Relaxed crystal structures

In(SH)S (Pmn21), relaxed in r2SCAN+rVV10:
{"group": "Pmn2_1", "cell": {"a": 3.866, "b": 5.762, "c": 6.511}, "sites": [["In", "2a", 0, 0.22, 0], ["H", "2a", 0, 0.3273, 0.4657], ["S", "2a", 0, 0.0101, 0.6468], ["S", "2a", 0, 0.5142, 0.3317]]}

In(SH)S (Pmn21), relaxed in r2SCAN+rVV10:
{"group": "Pmn2_1", "cell": {"a": 3.962, "b": 6.969, "c": 6.152}, "sites": [["In", "2a", 0, 0.1204, 0], ["S", "2a", 0, 0.0877, 0.4103], ["S", "2a", 0, 0.4533, 0.9057], ["H", "2a", 0, 0.4152, 0.6905]]}
